Relaxed crystal structures

GaTaO4 (I41md), no spin, relaxed in r2SCAN:
{"group": "I4_1md", "cell": {"a": 6.559, "c": 6.051}, "sites": [["Ga", "4a", 0, 0, 0], ["Ta", "4a", 0, 0, 0.4899], ["O", "8b", 0, 0.1956, 0.7511], ["O", "8b", 0, 0.2006, 0.2569]]}

GaTaO4 (Cmmm), no spin, relaxed in r2SCAN:
{"group": "Cmmm", "cell": {"a": 6.472, "b": 6.667, "c": 3.025}, "sites": [["Ga", "2a", 0, 0, 0], ["Ta", "2c", 0.5, 0, 0.5], ["O", "4h", 0.1956, 0, 0.5], ["O", "4i", 0, 0.3061, 0]]}
